Relaxed structures: GaSb/In0.5625Ga0.4375As0.6875Sb0.3125 on GaSb(001)

Each layer is strained to the substrate's lattice, and an alloy is one quasirandom cell.

Bulk In0.5625Ga0.4375As0.6875Sb0.3125, strained in its (001) plane (11 As, 7 Ga, 9 In and 5 Sb atoms), relaxed in r2SCAN+rVV10:
32
Lattice="8.6394 0 0 0 8.6394 0 0 0 11.9106" pbc="T T T"
In 4.358 0.028 0.779
Ga 4.369 4.3 0.804
In 8.584 4.374 0.9
In 8.59 8.573 0.881
As 2.294 4.302 2.148
As 2.186 0.016 2.253
As 6.333 4.325 2.341
As 6.436 0.002 2.448
In 2.201 2.194 3.716
In 2.301 6.449 3.662
Ga 6.339 6.438 3.71
Ga 6.426 2.214 3.756
As 8.557 2.285 5.09
Sb 8.559 6.374 5.13
As 4.397 2.171 5.214
As 4.409 6.465 5.235
Ga 4.376 0 6.509
In 8.583 0.121 6.592
Ga 0.049 4.212 6.639
Ga 4.294 4.314 6.576
As 2.192 4.313 7.952
Sb 6.465 4.237 8.105
Sb 2.286 8.628 8.076
Sb 6.344 0.079 8.231
In 2.302 2.284 9.637
Ga 6.324 2.209 9.741
In 2.203 6.343 9.696
In 6.458 6.431 9.808
Sb 8.555 2.168 11.124
As 0.025 6.458 11.23
As 4.399 2.29 11.253
As 4.315 6.355 11.329

A superlattice of the two layers (18 As, 34 Ga, 14 In and 30 Sb atoms), relaxed in r2SCAN:
96
Lattice="8.6394 0 0 0 8.6394 0 0 0 36.1983" pbc="T T T"
Ga 4.368 0.009 0.734
Ga 8.598 0.09 0.742
Ga 4.369 4.304 0.733
Ga 8.594 4.209 0.769
Sb 2.165 0.02 2.223
Sb 2.169 4.29 2.23
Sb 6.481 0.018 2.316
Sb 6.473 4.293 2.327
Ga 2.155 6.476 3.745
Ga 2.181 2.154 3.793
Ga 6.487 6.477 3.812
Ga 6.461 2.153 3.859
Sb 0.016 2.157 5.332
Sb 0.017 6.478 5.321
Sb 4.305 6.478 5.314
Sb 4.305 2.155 5.369
Ga 0.009 4.32 6.859
Ga 4.312 4.329 6.873
Ga 0.008 8.635 6.859
Ga 4.311 8.624 6.872
Sb 2.155 4.323 8.406
Sb 6.485 4.323 8.393
Sb 2.156 8.633 8.401
Sb 6.483 8.633 8.389
Ga 2.156 2.155 9.928
Ga 6.483 2.155 9.926
Ga 2.155 6.481 9.934
Ga 6.485 6.481 9.932
Sb 0.003 2.151 11.467
Sb 4.317 2.159 11.451
Sb 0.003 6.489 11.468
Sb 4.317 6.481 11.455
Ga 4.314 0.001 12.985
Ga 0.007 4.323 12.982
Ga 4.313 4.319 12.982
Ga 0.007 8.637 13.02
Sb 6.461 -0.001 14.521
Sb 2.159 4.324 14.526
Sb 6.481 4.324 14.488
Sb 2.179 8.639 14.553
Ga 6.473 2.178 16.022
Ga 6.458 6.466 16.035
Ga 2.168 2.175 16.076
Ga 2.183 6.469 16.09
Sb 8.613 2.156 17.55
Sb 8.612 6.492 17.546
Sb 4.348 2.242 17.579
Sb 4.349 6.412 17.625
Ga 4.359 4.302 19.215
In 4.374 0.033 19.271
In 8.564 0.002 19.316
In 8.585 4.327 19.284
As 2.284 4.317 20.571
As 2.167 0.023 20.697
As 6.337 4.313 20.752
As 6.446 0.027 20.926
Ga 6.35 6.432 22.144
In 2.276 6.455 22.108
In 2.202 2.207 22.155
Ga 6.421 2.232 22.221
As 8.561 2.297 23.546
Sb 8.549 6.372 23.595
As 4.389 2.182 23.67
As 4.405 6.465 23.663
Ga 4.291 4.323 25.033
Ga 4.377 8.638 24.956
In 8.579 0.129 25.05
Ga 0.052 4.213 25.104
As 2.194 4.318 26.416
Sb 2.288 8.628 26.533
Sb 6.462 4.243 26.566
Sb 6.339 0.083 26.693
In 2.306 2.286 28.099
Ga 6.319 2.218 28.207
In 2.203 6.344 28.163
In 6.458 6.432 28.279
Sb 8.556 2.169 29.586
As 4.397 2.299 29.726
As 0.029 6.452 29.699
As 4.312 6.346 29.805
In 4.352 0.029 31.146
Ga 4.372 4.298 31.216
In 8.59 4.369 31.285
In 8.601 8.572 31.252
As 2.191 0.02 32.637
As 2.286 4.291 32.565
As 6.354 4.319 32.757
As 6.435 8.634 32.795
In 2.183 2.177 34.139
Ga 6.443 2.167 34.139
In 2.3 6.456 34.055
Ga 6.347 6.466 34.094
As 8.535 2.165 35.541
Sb 8.558 6.457 35.538
As 4.417 2.155 35.595
As 4.415 6.477 35.624
